Relaxed structures: amorphous La52Al48 oxynitride with 29% N

A learned potential made each cell by melting and quenching, and DFT then relaxed it at 0 K.

A cell of the glass, with its volume free (Al20La22N16O39), relaxed in r2SCAN+rVV10:
97
Lattice="11.1405 0 0 0 11.1405 0 0 0 11.1405" pbc="T T T"
La 3.784 0.603 0.248
N 11.017 5.509 0.159
Al 4.385 7.3 0.187
N 9.844 0.868 0.26
La 2.396 3.982 0.381
Al 10.082 2.798 0.473
Al 9.128 5.453 0.702
La 7.339 0.869 0.79
La 10.434 9.782 1.097
O 1.507 10.955 1.119
O 0.527 2.504 1.177
O 5.824 10.212 1.232
O 0.956 7.952 1.292
N 8.731 3.666 1.361
O 5.01 4.316 1.813
O 3.293 2.156 2.041
O 4.517 7.421 1.987
O 8.861 6.495 2.179
La 2.754 9.16 2.19
O 8.385 10.229 2.382
O 6.043 1.626 2.516
O 2.119 4.789 2.595
Al 4.786 2.817 2.697
La 6.678 8.531 2.711
La 0.302 6.115 2.793
Al 9.03 3.318 3.217
La 1.301 1.882 3.322
O 10.997 10.932 3.29
La 3.971 5.672 3.452
Al 9.31 11.065 3.621
O 10.709 3.66 3.715
O 8.727 1.593 3.811
Al 8.506 6.134 3.933
O 2.587 10.796 3.943
O 2.19 7.441 4.029
O 7.992 4.431 4.14
O 5.377 9.931 4.377
N 4.867 3.34 4.465
La 6.399 1.046 4.729
N 7.15 7.172 4.713
N 10.126 6.504 4.799
Al 3.831 10.496 5.131
O 9.182 10.262 5.175
La 0.771 9.961 5.395
O 2.032 2.994 5.471
Al 3.726 2.674 5.729
Al 2.803 7.452 5.703
O 4.228 0.934 5.85
La 6.29 4.614 5.827
O 4.265 6.387 5.789
La 0.219 4.625 5.9
La 9.175 8.049 6.226
N 3.253 9.153 6.241
O 0.448 0.724 6.44
La 5.733 8.405 6.409
La 9.311 1.124 6.537
O 7.066 2.505 6.566
O 9.877 3.307 6.811
O 1.761 6.535 6.801
O 6.758 10.587 7.086
O 4.165 3.234 7.358
N 0.123 8.831 7.475
Al 0.599 7.143 8.02
La 1.789 1.978 8.206
La 5.642 1.406 8.316
La 3.586 5.483 8.277
N 10.32 5.967 8.33
La 8.464 4.115 8.424
O 6.212 5.31 8.421
N 7.823 8.066 8.378
O 4.942 7.711 8.527
Al 7.655 9.966 8.526
N 9.23 10.937 8.592
La 2.82 9.348 8.751
O 3.661 0.355 8.898
Al 10.654 9.792 8.945
N 1.746 4.235 8.985
Al 6.532 6.959 9.231
Al 9.175 7.136 9.416
Al 0.056 4.665 9.54
O 1.639 7.258 9.495
O 7.729 2.075 9.563
O 0.732 10.925 9.642
Al 9.363 1.312 9.664
N 10.29 2.996 9.725
O 6.555 10.47 9.846
N 8.113 5.87 10.329
N 10.258 8.406 10.255
O 2.123 1.881 10.495
O 5.298 2.227 10.691
O 4.1 5.691 10.697
Al 0.474 7.24 10.849
Al 5.612 9.378 10.826
O 6.129 7.67 10.921
N 3.783 9.051 10.961
Al 0.722 0.968 11.131
La 6.245 4.297 11.089

A cell of the glass, with its volume free (Al20La22N16O39), relaxed in r2SCAN+rVV10:
97
Lattice="11.3541 0 0 0 11.3541 0 0 0 11.3541" pbc="T T T"
O 8.35 9.442 0.125
Al 7.537 11.001 0.076
N 11.322 4.327 0.196
O 5.83 10.37 0.24
La 0.789 1.48 0.288
N 3.447 2.577 0.342
N 11.288 10.57 0.426
La 10.663 7.26 0.56
La 2.327 4.926 0.758
La 2.145 9.442 0.754
O 1.561 7.092 1.131
O 6.633 7.379 1.103
N 7.799 1.14 1.216
O 5.947 3.522 1.376
La 7.608 5.216 1.361
Al 7.776 8.652 1.577
O 2.483 0.287 1.707
Al 3.515 1.695 1.981
Al 10.851 4.077 1.962
Al 5.357 10.419 1.964
Al 6.491 2.041 2.142
O 5.152 0.841 2.213
O 9.725 5.424 2.324
O 9.258 8.264 2.399
O 4.06 9.329 2.355
N 10.614 2.306 2.451
O 6.734 9.57 2.688
Al 8.946 1.611 2.824
La 10.705 10.456 2.75
O 0.933 4.617 2.92
O 3.939 5.563 2.869
O 7.597 2.731 3.344
N 0.98 8.906 3.333
La 5.339 7.369 3.356
N 3.235 2.539 3.534
O 7.308 6.04 3.576
La 1.751 6.782 3.658
N 8.972 0.193 4.032
Al 3.826 4.238 4.072
La 9.371 6.822 4.322
La 0.916 2.677 4.423
La 2.602 10.233 4.362
O 0.756 0.33 4.65
O 3.565 7.879 4.884
Al 4.249 1.765 5.009
La 7.19 10.366 4.971
La 7.136 4.167 5.193
N 4.976 0.083 5.291
N 4.992 3.447 5.337
N 2.899 5.183 5.481
O 8.092 8.104 5.845
O 5.734 6.514 5.934
La 10.202 0.383 6.117
O 9.368 5.263 6.079
Al 3.99 6.668 6.14
O 2.92 2.049 6.225
O 10.709 2.622 6.305
Al 3.519 3.7 6.653
O 0.513 6.908 6.819
Al 1.783 5.71 6.928
Al 6.673 7.734 6.853
O 2.827 10.074 6.854
Al 4.544 10.514 6.861
O 8.196 11.072 6.915
Al 9.672 3.794 7.133
O 5.684 9.175 7.053
N 7.884 3.248 7.358
O 1.706 4.035 7.479
N 3.229 6.639 7.825
La 1.828 0.843 7.928
La 6.862 1.165 7.939
O 0.1 10.601 7.88
O 4.455 4.024 8.122
La 9.825 6.833 8.102
O 4.596 0.299 8.24
O 7.124 7.01 8.409
La 1.882 8.613 8.435
N 10.431 4.572 8.67
La 6.805 4.63 8.891
Al 0.812 3.941 9.052
Al 3.642 5.295 9.086
O 0.727 2.223 9.441
O 11.084 8.11 9.647
O 2.064 4.975 9.814
La 10.121 10.366 9.795
N 8.062 0.518 9.906
O 2.203 11.205 10.04
O 6.049 2.498 10.232
La 5.557 7.827 10.314
O 3.545 8.681 10.265
Al 9.892 4.525 10.435
La 4.271 0.505 10.472
N 4.894 5.334 10.536
O 9.055 6.117 10.672
O 8.406 3.622 10.787
Al 7.727 2.034 10.896
Al 4.958 3.558 11.247

A cell of the glass, with its volume free (Al22La23N17O42), relaxed in r2SCAN+rVV10:
104
Lattice="11.5797 0 0 0 11.5797 0 0 0 11.5797" pbc="T T T"
N 5.488 5.007 0.343
Al 8.645 7.415 0.268
O 0.034 5.289 0.49
O 1.567 8.85 0.48
Al 1.156 3.911 0.68
O 6.921 11.204 0.786
O 4.167 2.237 0.935
Al 5.442 6.774 0.897
N 2.704 4.826 0.962
N 6.953 7.75 1.109
O 2.274 0.041 1.193
La 8.993 10.156 1.214
Al 9.987 2.373 1.251
Al 4.281 4.021 1.28
Al 1.627 10.054 1.73
O 9.33 0.838 1.823
N 0.171 2.694 1.767
La 2.275 6.957 1.809
La 6.781 1.89 1.917
O 8.688 3.417 1.857
N 9.612 7.767 1.865
Al 3.415 1.09 2.072
La 10.021 5.351 2.24
O 4.648 7.058 2.498
La 5.264 9.562 2.529
O 4.887 0.318 2.735
Al 7.957 7.721 2.703
O 0.181 10.257 2.754
O 5.025 3.635 2.932
O 2.843 9.473 2.878
Al 0.894 2.378 3.439
O 0.526 6.438 3.404
O 7.628 9.366 3.389
N 2.69 1.875 3.563
N 8.032 6.347 3.901
O 3.093 5.089 4.041
Al 3.643 3.351 4.056
La 5.834 5.642 4.098
La 9.483 0.672 4.202
La 10.772 8.355 4.218
O 7.214 1.595 4.374
Al 1.38 5.365 4.447
O 0.646 3.816 4.46
La 1.668 10.921 4.533
O 0.144 1.201 4.593
O 5.01 9.891 4.945
La 5.222 0.653 5.107
O 9.815 10.318 5.297
O 1.113 8.802 5.504
O 9.451 4.188 5.593
Al 8.741 5.834 5.552
N 4.283 3.538 5.792
Al 3.549 5.261 5.935
La 7.563 9.403 5.881
O 1.895 5.88 6.05
N 4.762 6.566 6.224
N 9.755 7.235 6.177
O 9.549 1.454 6.419
O 7.233 5.262 6.44
La 3.467 8.551 6.441
La 7.759 2.871 6.573
La 11.324 3.08 6.569
O 6.7 11.328 6.816
O 1.765 10.986 6.921
Al 3.785 2.742 7.334
La 10.919 11.145 7.329
Al 6.219 6.4 7.388
N 4.339 0.989 7.534
O 1.965 2.236 7.488
La 0.383 6.905 7.536
N 7.221 7.907 7.736
Al 2.556 0.56 7.942
Al 9.056 7.693 7.865
O 9.513 9.445 8.02
Al 5.428 11.17 8.039
O 4.556 9.63 8.213
N 0.597 4.646 8.317
O 2.416 7.622 8.59
O 11.089 1.542 8.741
O 8.622 3.1 8.767
Al 1.778 3.411 8.94
O 10.063 6.731 8.936
N 3.667 3.607 8.964
O 5.847 5.943 9.086
Al 9.499 1.754 9.548
N 2.459 0.273 9.732
Al 9.657 9.967 9.731
O 11.457 10.246 9.749
O 5.969 11.263 9.719
La 6.35 8.624 9.886
La 3.668 5.785 9.954
La 2.321 9.459 9.975
N 8.948 0.085 10.07
La 10.59 4.78 10.06
La 4.325 1.638 10.283
La 7.156 4.382 10.498
O 1.312 3.079 10.639
Al 7.261 0.321 10.742
N 8.65 8.859 10.734
La 0.514 0.825 10.917
O 6.748 2.024 11.013
O 10.02 2.529 11.075
O 4.394 7.703 11.282
O 8.787 5.707 11.472

A cell of the glass, with its volume free (Al20La22N16O39), relaxed in r2SCAN+rVV10:
97
Lattice="11.3111 0 0 0 11.3111 0 0 0 11.3111" pbc="T T T"
Al 6.076 9.841 0.039
La 11.168 6.866 0.177
O 8.451 2.095 0.736
Al 8.018 3.836 0.738
O 10.162 9.075 0.676
O 0.598 2.754 0.791
N 4.585 9.213 0.917
O 7.641 10.343 0.927
N 2.043 0.191 0.953
N 1.725 5.3 1.051
O 1.489 8.285 1.212
Al 3.553 4.774 1.251
O 9.22 5.032 1.412
N 3.557 2.839 1.503
La 5.555 7.145 1.63
Al 1.951 1.909 1.825
Al 7.979 0.679 1.859
O 6.891 4.276 2.046
La 4.263 10.928 2.415
La 0.764 10.04 2.497
N 9.726 0.23 2.57
La 10.83 3.767 2.73
La 8.936 9.199 2.673
N 6.391 0.705 2.781
Al 8.095 5.284 2.875
N 4.15 5.653 2.873
La 1.932 6.835 3.049
O 7.554 6.967 3.091
N 1.095 1.848 3.445
La 5.239 2.927 3.359
O 10.8 7.981 3.389
O 2.762 9.5 3.829
Al 10.814 0.929 3.932
O 0.537 5.287 4.131
O 5.519 8.667 4.083
N 8.982 4.715 4.315
O 4.129 1.03 4.573
Al 6.797 7.574 4.619
Al 4.279 5.705 4.745
O 10.18 2.257 4.861
Al 3.904 8.636 4.942
O 7.186 2.386 4.956
O 0.158 10.992 5.003
La 6.339 11.304 5.103
O 3.911 4.036 5.226
La 10.109 6.619 5.222
O 8.208 8.451 5.204
Al 8.777 3.19 5.292
La 1.541 3.581 5.37
O 5.954 6.244 5.426
N 3.159 7.023 5.389
La 2.381 0.043 5.677
O 4.179 9.843 6.182
O 8.429 11.055 6.185
Al 6.935 2.446 6.709
Al 8.567 9.409 6.691
O 6.086 3.95 6.924
Al 6.546 5.591 7.005
O 1.859 1.857 7.128
O 11.28 3.732 7.116
La 10.23 1.007 7.212
N 8.639 2.795 7.204
O 8.193 6.213 7.216
O 11.271 6.645 7.255
N 5.898 1.111 7.381
La 4.137 2.887 7.519
O 2.366 4.491 7.626
O 10.079 9.239 7.569
La 2.351 6.713 7.687
O 7.368 8.863 7.863
La 5.154 10.173 8.336
Al 1.173 3.118 8.352
Al 10.7 7.837 8.386
La 9.678 4.614 8.468
N 6.025 6.083 8.71
Al 7.52 7.282 8.748
O 11.162 2.147 9.181
O 3.804 8.014 9.162
O 3.126 11.048 9.159
O 9.302 7.235 9.398
O 9.231 0.311 9.465
O 0.71 8.06 9.523
La 7.247 1.681 9.572
O 5.225 3.111 9.64
O 2.219 3.138 9.846
Al 5.109 7.132 9.95
Al 5.854 4.707 10.032
O 0.048 4.913 10.088
La 8.745 9.518 10.203
N 5.859 0.037 10.326
O 7.56 4.187 10.408
N 6.61 8.227 10.408
La 3.751 1.463 10.661
La 2.522 9.355 10.69
La 10.804 1.019 11.089
Al 1.272 4.068 11.05
N 4.755 5.689 11.2

A cell of the glass, with its volume free (Al20La22N16O39), relaxed in r2SCAN+rVV10:
97
Lattice="11.264 0 0 0 11.264 0 0 0 11.264" pbc="T T T"
La 4.355 0.218 0.108
La 8.3 11.19 0.188
O 9.579 5.633 0.311
Al 5.02 5.746 0.391
O 0.97 6.358 0.421
N 4.261 7.478 0.378
O 10.61 10.027 0.384
Al 1.104 10.311 0.492
O 8.279 8.027 0.577
O 8.585 2.454 0.709
N 0.605 3.711 0.966
O 6.773 5.874 1.005
Al 11.081 5.368 1.442
La 6.374 2.999 1.45
N 4.311 4.675 1.699
La 6.114 8.53 1.674
La 2.261 7.545 2.001
O 4.68 1.498 2.06
La 10.337 2.36 2.105
La 2.681 2.933 2.196
N 1.539 10.081 2.232
O 6.741 10.654 2.393
O 9.438 0.175 2.496
N 10.912 7.006 2.636
O 10.039 4.563 2.837
La 8.541 6.365 2.781
La 10.69 9.554 3.07
Al 7.943 0.172 3.366
Al 4.373 5.197 3.446
O 7.322 1.788 3.615
Al 2.243 10.771 3.743
O 4.428 7.006 3.906
O 3.701 9.678 3.914
O 7.381 7.995 3.974
N 2.869 4.409 4.144
La 5.149 0.438 4.194
N 2.955 1.174 4.408
O 5.804 4.613 4.37
Al 11.256 6.979 4.496
Al 10.177 4.446 4.61
N 1.756 7.392 4.593
O 9.929 2.73 4.666
Al 3.364 8.208 4.845
O 8.354 10.508 4.824
O 8.645 5.343 4.989
N 0.81 10.777 4.992
Al 2.042 5.62 5.2
N 10.135 8.186 5.311
Al 8.381 8.774 5.261
La 7.58 3.248 5.632
N 0.232 5.238 5.613
La 10.121 0.714 5.697
La 6.081 6.593 5.694
Al 1.885 0.804 5.864
O 5.709 1.868 5.965
La 3.917 3.326 6.149
O 1.014 2.244 6.537
O 3.137 5.598 6.642
N 3.41 8.493 6.641
O 7.624 8.117 6.718
La 0.756 9.033 6.842
Al 0.183 3.826 7.088
O 6.421 4.618 7.216
La 9.342 6.409 7.279
O 2.603 11.236 7.297
O 8.569 1.355 7.407
O 9.681 4.004 7.385
O 5.542 10.399 7.407
Al 3.849 9.98 7.616
Al 3.534 6.974 7.668
O 10.861 10.964 7.713
O 5.274 6.895 8.031
La 6.301 1.105 8.149
O 4.16 2.418 8.33
O 10.796 7.74 8.412
Al 9.498 0.351 8.583
Al 6.166 5.49 8.769
N 0.712 3.804 8.865
La 6.598 8.783 8.974
La 1.535 1.516 9.109
O 2.621 7.006 9.14
O 8.231 10.571 9.199
N 7.754 6.329 9.317
O 3.929 9.546 9.354
O 10.163 1.332 9.866
Al 4.665 3.002 9.945
La 9.78 3.591 9.889
N 5.081 4.778 10.071
Al 3.217 8.211 10.284
La 2.176 4.848 10.356
N 5.929 1.75 10.565
La 10.714 7.887 10.671
O 3.156 2.671 10.816
O 1.939 0.327 10.989
O 1.726 8.816 11.038
Al 8.02 6.403 11.089
O 6.225 9.94 11.083

A cell of the glass, with its volume free (Al20La22N16O39), relaxed in r2SCAN+rVV10:
97
Lattice="11.327 0 0 0 11.327 0 0 0 11.327" pbc="T T T"
O 10.352 10.406 0.147
O 8.024 1.49 0.25
O 3.185 4.732 0.701
N 0.104 4.04 0.802
O 2.891 0.783 0.989
O 5.495 1.756 1.126
O 8.304 5.737 1.156
La 6.363 7.337 1.177
La 3.521 9.126 1.159
La 0.715 11.222 1.556
La 9.825 8.491 1.702
N 7.494 9.252 1.732
Al 7.177 1.805 1.802
La 1.683 6.214 1.952
Al 4.244 0.939 2.103
O 7.144 3.539 2.128
N 4.123 6.987 2.091
O 1.397 8.946 2.09
La 4.827 4.141 2.157
Al 0.136 3.202 2.411
Al 8.557 4.518 2.384
N 4.778 10.603 2.697
O 9.713 3.237 2.887
Al 6.662 10.379 2.985
N 0.509 1.552 3.082
N 7.502 0.701 3.187
O 10.536 10.206 3.24
O 3.983 2.207 3.335
O 10.79 7.236 3.315
O 0.588 4.271 3.788
Al 4.083 6.883 3.937
N 8.706 5.321 4.018
La 9.72 0.938 4.229
N 5.617 5.954 4.428
N 2.288 6.559 4.392
La 0.869 9.018 4.364
Al 4.35 9.989 4.429
Al 10.168 4.19 4.559
Al 9.716 6.727 4.612
Al 7.114 4.953 4.828
O 6.203 9.974 4.789
La 2.194 1.909 4.858
O 6.456 3.355 5.035
O 4.233 8.313 5.01
N 2.851 10.859 5.044
Al 1.234 5.282 5.106
La 6.157 1.169 5.266
O 9.911 2.876 5.659
N 10.853 5.658 5.777
N 9.162 7.938 5.871
La 6.434 7.638 6.037
O 0.252 10.615 6.064
O 2.193 4.29 6.226
O 8.188 0.431 6.404
O 4.397 2.034 6.57
O 7.304 5.412 6.565
Al 1.97 10.834 6.716
La 5.061 4.354 6.756
La 2.669 7.428 6.912
Al 10.379 6.979 6.992
La 9.618 9.932 6.995
N 1.767 1.254 7.375
La 9.185 4.052 7.614
O 4.768 6.719 7.596
O 0.23 8.133 7.572
N 2.725 9.547 7.834
Al 8.092 1.121 8.024
Al 3.404 1.842 8.022
Al 1.835 4.19 7.983
O 7.236 2.667 8.051
Al 0.382 1.706 8.495
O 9.699 6.299 8.465
O 9.842 1.233 8.566
O 3.464 3.59 8.555
O 1.998 5.839 8.643
N 0.238 3.545 8.689
O 7.026 0.168 9.091
O 8.931 9.121 9.069
La 4.563 9.975 9.073
N 4.063 0.976 9.499
Al 9.027 7.467 9.615
La 0.773 9.002 9.783
La 5.967 2.299 10.116
O 8.852 4.137 10.126
O 0.915 1.088 10.172
La 3.868 6 10.237
La 0.164 5.466 10.261
O 7.541 6.857 10.254
Al 2.618 0.664 10.562
O 2.556 10.191 10.598
O 4.937 8.302 10.744
O 10.325 7.529 10.831
Al 7.693 5.204 10.873
La 8.143 10.511 10.9
La 10.174 2.411 10.953
O 5.99 4.665 10.966
O 1.902 7.259 11.023
